Relaxed point defects in C2ON2 (P63/m)

Each is one defect in a periodic cell, named by the atoms that it adds and removes. Nearby atoms may have rearranged, and its site needn't be the most stable one. Unless it was free, the lattice is the bulk crystal's, which may come from another functional.

Sb in place of one C atom (C35N36O18Sb, charge +1), loosely relaxed in HSE06:
90
Lattice="9.0531 0 -5.3424 -4.5266 7.8403 -5.3424 4.5266 7.8403 5.3424" pbc="T T T"
N 5.283 6.14 -9.371
N 2.69 7.964 -9.386
N 3.417 6.342 -6.767
N 6.333 7.744 -6.769
C 5.568 3.758 -6.665
O 6.425 4.633 -6.659
N 3.759 5.275 -6.73
O 0.79 7.888 -6.684
N 7.141 8.519 -6.708
C 0.407 9.048 -6.726
C 7.577 10.822 -6.701
O 6.377 11.118 -6.749
N 2.613 9.813 -6.641
N 3.65 9.403 -6.532
N -3.331 9.175 -4.399
N 4.982 6.522 -4.307
C 9.666 3.67 -4.1
C 0.359 3.918 -4.056
O 2.615 4.63 -4.051
O 2.615 11.134 -4.062
C 1.417 4.909 -4.05
C -1.402 5.58 -4.028
N -2.678 5.882 -4.027
N 5.906 6.002 -3.997
C 0.917 6.268 -4.026
C -0.47 6.689 -4.028
N 1.807 7.231 -4.004
O -0.811 7.87 -4.029
N 2.551 8.071 -3.979
N 5.656 9.431 -3.99
N 5.282 10.488 -3.975
C 4.896 11.744 -3.952
C 3.474 12.01 -3.976
O 7.155 12.43 -4.02
C 5.966 12.727 -3.975
C 3.155 13.429 -3.95
C 5.483 14.096 -3.971
N 6.407 15.03 -4.012
O 7.388 3.034 -3.851
C 10.107 6.104 -3.866
O 8.253 7.604 -3.838
C 8.324 3.75 -3.572
C 8.755 6.564 -3.515
Sb 8.321 5.129 -1.864
O 6.305 4.708 -1.557
C 3.054 2.966 -1.475
O 1.868 3.268 -1.48
C 5.512 3.701 -1.511
C 4.123 3.96 -1.517
N 3.756 5.231 -1.508
N 3.439 6.302 -1.477
N 2.66 0.642 -1.447
C 3.552 1.612 -1.432
C 5.877 2.336 -1.406
N 3.698 9.531 -1.365
N 11.681 9.845 -1.359
O 6.406 11.157 -1.358
C -0.412 11.801 -1.353
O 1.865 12.426 -1.364
N -0.767 13.064 -1.365
O 0.73 7.84 -1.284
N 6.409 7.753 -1.278
O 9.818 7.893 -1.312
N 7.181 8.57 -1.297
C 0.393 9.02 -1.302
C 9.474 9.079 -1.308
C -0.993 9.459 -1.315
C 8.09 9.509 -1.317
N 2.611 9.808 -1.344
C 1.336 10.124 -1.328
C 10.41 10.177 -1.313
C 7.601 10.879 -1.341
C 1.019 11.537 -1.347
C 8.665 11.859 -1.348
N 1.013 2.442 1.012
O 2.777 4.569 1.054
N 2.644 7.933 1.201
C 1.581 4.749 1.257
N 5.319 6.181 1.328
N 1.937 7.069 1.299
N 5.546 9.416 1.268
N 5.251 10.499 1.278
O 2.616 11.112 1.326
C 3.456 12.008 1.311
N 6.406 5.904 1.363
C 8.63 6.693 1.381
O 8.287 7.872 1.355
N 6.424 7.663 3.88
N 3.708 9.548 3.935
N 3.473 6.31 3.965

Sb in place of one C atom (C35N36O18Sb, atomic moments summing to 0.7 μB), relaxed in HSE06:
90
Lattice="9.0531 0 -5.3424 -4.5266 7.8403 -5.3424 4.5266 7.8403 5.3424" pbc="T T T"
N 5.265 6.201 -9.329
N 2.623 8.004 -9.334
N 5.584 9.341 -8.989
N 3.696 5.183 -6.656
N 3.403 6.263 -6.672
O 0.738 7.858 -6.707
C 0.399 9.039 -6.719
N 2.615 9.813 -6.683
C 5.467 3.67 -6.622
O 6.269 4.628 -6.623
N 3.694 9.513 -6.634
C 7.589 10.751 -6.575
O 6.403 11.078 -6.561
N 7.106 8.436 -6.514
N 6.841 7.291 -6.409
Sb 8.325 5.584 -6.064
C 8.242 4.022 -4.463
C 9.016 6.811 -4.368
O 7.344 3.247 -4.205
C 0.323 3.924 -4.064
C 1.382 4.918 -4.066
C -1.435 5.585 -4.076
C 0.885 6.276 -4.078
C -0.501 6.699 -4.088
O -0.851 7.874 -4.079
C 9.622 3.858 -4.006
O 2.577 4.634 -4.045
N -2.708 5.903 -4.034
N 1.779 7.239 -4.048
O 8.579 7.877 -4.004
N 2.534 8.067 -4.018
N 5.648 9.41 -3.989
N 5.292 10.474 -3.991
O 2.635 11.089 -4.009
C 4.907 11.729 -3.986
C 3.48 11.979 -3.998
C 5.965 12.717 -3.969
C 3.155 13.393 -3.993
C 5.472 14.082 -3.989
N 6.376 15.031 -3.989
N 5.895 5.943 -3.873
N 4.951 6.512 -3.948
O 7.161 12.437 -3.934
N 9.966 2.609 -3.767
N 2.623 0.696 -1.352
C 3.541 1.634 -1.376
C 5.868 2.3 -1.384
C 3.059 2.999 -1.356
C 5.558 3.716 -1.357
C 4.127 3.979 -1.359
O 0.772 7.826 -1.388
N 3.681 9.46 -1.352
N 2.6 9.766 -1.352
O 1.863 3.293 -1.335
O 6.407 4.599 -1.325
N 3.757 5.235 -1.318
N 3.437 6.311 -1.279
N 6.354 7.654 -1.328
O 9.814 7.833 -1.303
N 7.146 8.446 -1.332
C 0.38 9.004 -1.323
C 9.435 8.996 -1.313
C 8.045 9.405 -1.328
N 11.637 9.818 -1.323
C 1.333 10.1 -1.337
C 10.358 10.127 -1.303
C 7.531 10.759 -1.321
O 6.338 11.041 -1.327
C 1.02 11.513 -1.303
C 8.585 11.756 -1.3
O 1.868 12.405 -1.326
N 12.51 6.249 -1.221
C -1.003 9.379 -1.233
C -0.403 11.75 -1.244
N -0.77 13.007 -1.234
C 1.272 6.245 1.332
C 8.612 6.664 1.341
O 8.259 7.842 1.33
N 5.572 9.44 1.32
N 5.234 10.509 1.304
C 3.421 12.012 1.294
C 1.648 4.836 1.374
N 6.409 5.868 1.355
N 5.326 6.161 1.362
O 2.581 11.117 1.357
O 2.822 4.492 1.5
N 2.22 7.13 1.507
N 2.938 7.998 1.561
N 6.349 7.75 4.011
N 3.661 9.506 3.998

Sb in place of one C atom (C35N36O18Sb, charge -1), relaxed in HSE06:
90
Lattice="9.0531 0 -5.3424 -4.5266 7.8403 -5.3424 4.5266 7.8403 5.3424" pbc="T T T"
N 5.281 6.182 -9.324
N 2.604 8.013 -9.311
N 5.473 9.46 -9.111
O 6.296 4.488 -6.825
C 5.461 3.59 -6.709
N 3.719 5.136 -6.67
N 3.493 6.235 -6.674
O 0.785 7.839 -6.713
C 0.437 9.019 -6.721
N 2.652 9.805 -6.688
N 6.855 8.533 -6.573
C 7.913 9.401 -6.598
N 3.733 9.511 -6.65
C 7.507 10.786 -6.572
O 6.337 11.179 -6.543
N 6.648 7.352 -6.353
Sb 8.328 5.896 -6.018
C 8.23 4.249 -4.482
C 9.238 7.001 -4.38
O 7.352 3.428 -4.28
O -0.867 7.82 -4.156
C -1.429 5.534 -4.072
C 0.889 6.242 -4.085
C -0.502 6.651 -4.11
N 1.778 7.208 -4.073
N 2.531 8.038 -4.063
C 0.343 3.89 -4.029
C 9.62 4.009 -4.042
O 2.591 4.612 -4.011
C 1.393 4.89 -4.037
N -2.7 5.86 -4.031
N 4.957 6.516 -4.024
O 8.933 8.127 -4.042
N 5.69 9.398 -3.962
N 5.322 10.456 -3.968
O 2.659 11.06 -4.004
C 4.927 11.71 -3.961
C 3.503 11.952 -3.978
C 3.172 13.364 -3.965
C 5.481 14.065 -3.96
N 6.375 15.023 -3.963
N 9.91 2.739 -3.853
O 7.175 12.428 -3.903
C 5.979 12.704 -3.941
N 5.875 5.939 -3.803
O 0.629 7.861 -1.572
C 3.578 1.602 -1.37
C 5.901 2.284 -1.382
C 3.088 2.965 -1.354
C 4.15 3.954 -1.351
C 0.222 9.033 -1.393
N 3.547 9.389 -1.374
N 2.474 9.727 -1.378
C 1.221 10.098 -1.357
N 2.658 0.668 -1.346
O 1.894 3.25 -1.34
C 5.581 3.698 -1.337
O 6.426 4.582 -1.283
N 3.765 5.205 -1.313
N 3.408 6.269 -1.276
N 6.289 7.635 -1.289
N 7.092 8.418 -1.295
C 9.394 8.922 -1.279
C 8.007 9.357 -1.298
N 11.608 9.742 -1.299
C 10.327 10.031 -1.308
C 7.515 10.723 -1.303
O 6.32 11.013 -1.302
C 0.957 11.512 -1.293
C 8.575 11.703 -1.314
O 1.823 12.392 -1.311
N 12.485 6.274 -1.175
O 9.737 7.747 -1.229
C -0.458 11.77 -1.217
N -0.808 13.027 -1.196
N 5.269 10.482 1.337
O 2.609 11.059 1.328
C 3.437 11.965 1.301
C 1.706 4.907 1.372
N 6.424 5.828 1.377
N 5.338 6.106 1.377
C 1.435 6.334 1.364
C 8.62 6.64 1.375
O 8.258 7.815 1.371
N 5.636 9.422 1.352
O 2.856 4.476 1.492
N 2.429 7.154 1.552
N 3.164 8.012 1.6
N 6.372 7.735 4.017
N 3.649 9.497 4.059

Sb in place of one C atom (C35N36O18Sb, charge +3), loosely relaxed in HSE06:
90
Lattice="9.0531 0 -5.3424 -4.5266 7.8403 -5.3424 4.5266 7.8403 5.3424" pbc="T T T"
N 5.261 6.101 -9.323
N 6.283 7.976 -6.776
C 0.452 9.088 -6.756
N 3.755 9.693 -6.823
N 2.657 9.928 -6.84
C 5.188 3.573 -6.659
O 6.026 4.563 -6.727
N 3.453 5.108 -6.683
N 3.17 6.187 -6.71
O 0.809 7.918 -6.687
N 7.031 8.818 -6.638
O 6.451 11.457 -6.558
C 7.986 9.674 -6.505
C 7.616 11.083 -6.457
Sb 7.489 5.745 -6.085
O 7.981 4.115 -4.876
N 5.775 6.177 -4.434
O 8.512 6.67 -4.305
C 9.058 4.384 -4.246
O 2.611 4.725 -4.062
N 2.59 8.082 -4.055
N -3.446 9.041 -4.121
N 7.084 0.213 -3.996
C 1.41 4.981 -4.01
C 9.382 5.824 -4.01
N -2.697 5.862 -3.962
C 0.887 6.338 -4.002
C -0.501 6.73 -3.973
N 1.789 7.299 -4.033
O -0.9 7.892 -3.971
N 5.613 9.411 -4.008
N 5.252 10.475 -3.991
O 2.589 11.106 -4.034
C 4.872 11.726 -3.978
C 3.441 11.988 -4.01
C 3.133 13.408 -4.013
C 5.463 14.079 -3.99
N 6.355 15.038 -3.991
C 10.141 3.63 -3.896
C 0.381 3.961 -3.94
C -1.41 5.586 -3.885
O 7.131 12.412 -3.876
C 5.939 12.711 -3.943
N 5.004 6.343 -3.664
O 6.396 4.668 -1.743
C 5.564 3.778 -1.581
O 9.641 7.778 -1.571
C 5.903 2.367 -1.515
N 2.695 0.689 -1.383
C 3.584 1.658 -1.403
C 4.136 4.013 -1.432
C 9.226 8.92 -1.431
C 7.835 9.305 -1.375
C 3.089 3.011 -1.349
N 3.712 5.247 -1.317
N 6.132 7.563 -1.271
N 6.938 8.336 -1.33
N 3.617 9.339 -1.347
N 2.557 9.695 -1.286
N 11.433 9.804 -1.297
C 10.138 10.071 -1.317
C 7.299 10.65 -1.307
O 6.112 10.931 -1.265
C 8.346 11.672 -1.31
O 1.893 3.302 -1.216
N 3.28 6.277 -1.187
O 0.465 7.882 -1.213
C 0.284 9.105 -1.204
C 1.305 10.11 -1.219
C 1.108 11.555 -1.169
O 2.023 12.363 -1.216
C -0.291 11.947 -1.053
N -0.564 13.231 -1.086
N 1.123 2.312 1.305
N 6.393 5.901 1.348
C 8.601 6.673 1.314
O 8.267 7.853 1.273
N 5.318 6.222 1.37
N 5.616 9.467 1.425
N 5.306 10.544 1.412
C 3.48 12.008 1.423
O 2.648 11.105 1.466
O 3.422 4.191 1.637
C 2.27 4.522 1.645
N 2.353 7.02 1.64
N 2.899 7.992 1.584
C 1.678 5.884 1.656
N 6.47 7.697 3.97
N 3.464 9.527 4.082
N 3.689 6.478 4.223
